Relaxed structures: P63/mmc Tl(0001) on P63/mmc WS2(0001)

3 cells of Tl(0001) on 4 of WS2(0001), with [01-10] along [11-20]; the film is strained by +4.5% and +4.5% in the plane and −4.9% along its normal. The learned potential PET-MAD placed the film on the substrate, for up to three pairs of terminations. DFT then relaxed up to 6 Å on each side of the interface, with the rest of the substrate held and the rest of the film rigid, and the same atoms of each slab alone.

The interface (S32Tl15W16), relaxed in r2SCAN+rVV10:
63
Lattice="6.3348 0 0 -3.1674 5.4861 0 0 0 50.4" pbc="T T F"
S 1.585 0.913 7.542
S 4.752 0.913 7.542
S 0.001 3.656 7.542
S 3.169 3.656 7.542
W -0.001 1.827 9.104
W 3.167 1.827 9.104
W -1.584 4.57 9.104
W 1.583 4.57 9.104
S 1.584 0.914 10.666
S 4.751 0.914 10.666
S 0 3.657 10.666
S 3.168 3.657 10.666
S 0 1.829 13.719
S 3.167 1.829 13.719
S -1.584 4.572 13.719
S 1.584 4.572 13.719
W 1.584 0.914 15.281
W 4.751 0.914 15.281
W 0 3.657 15.281
W 3.167 3.657 15.281
S 0 1.829 16.842
S 3.167 1.829 16.842
S -1.584 4.572 16.842
S 1.584 4.572 16.842
S 1.584 0.914 19.929
S 4.751 0.914 19.929
S 0 3.657 19.929
S 3.167 3.657 19.929
W 0 1.829 21.49
W 3.167 1.829 21.49
W -1.584 4.572 21.49
W 1.584 4.572 21.49
S 1.584 0.914 23.052
S 4.751 0.914 23.052
S 0 3.657 23.052
S 3.167 3.657 23.052
S 0.002 1.829 26.127
S 3.17 1.828 26.128
S -1.581 4.571 26.128
S 1.585 4.571 26.127
W 1.584 0.912 27.691
W 4.756 0.913 27.692
W 0.003 3.656 27.692
W 3.169 3.66 27.691
S 3.169 1.828 29.25
S 0.002 1.828 29.265
S -1.582 4.571 29.265
S 1.587 4.572 29.265
Tl 0.057 0.005 32.317
Tl 0.043 3.669 32.305
Tl 3.215 1.83 32.446
Tl 4.314 0.019 34.994
Tl 1.099 1.875 34.995
Tl -2.021 3.728 34.991
Tl 3.205 1.808 37.519
Tl 0.038 3.637 37.519
Tl -3.13 5.466 37.519
Tl 1.093 1.806 40.117
Tl -2.074 3.634 40.117
Tl 1.093 5.463 40.117
Tl 3.205 1.807 42.798
Tl 0.038 3.635 42.798
Tl -3.13 5.464 42.798

The strained slab of P63/mmc Tl(0001) alone (Tl15), relaxed in r2SCAN+rVV10:
15
Lattice="6.3348 0 0 -3.1674 5.4861 0 0 0 24" pbc="T T F"
Tl 0.07 0.003 6.881
Tl 3.238 1.832 6.88
Tl 0.071 3.66 6.881
Tl 4.322 0.05 9.492
Tl 1.155 1.879 9.492
Tl -2.013 3.707 9.492
Tl 3.239 1.825 12.001
Tl 0.071 3.654 12.001
Tl -3.096 5.482 12.001
Tl 1.127 1.822 14.599
Tl -2.041 3.651 14.599
Tl 1.127 5.48 14.599
Tl 3.239 1.823 17.279
Tl 0.072 3.652 17.279
Tl -3.096 5.481 17.279
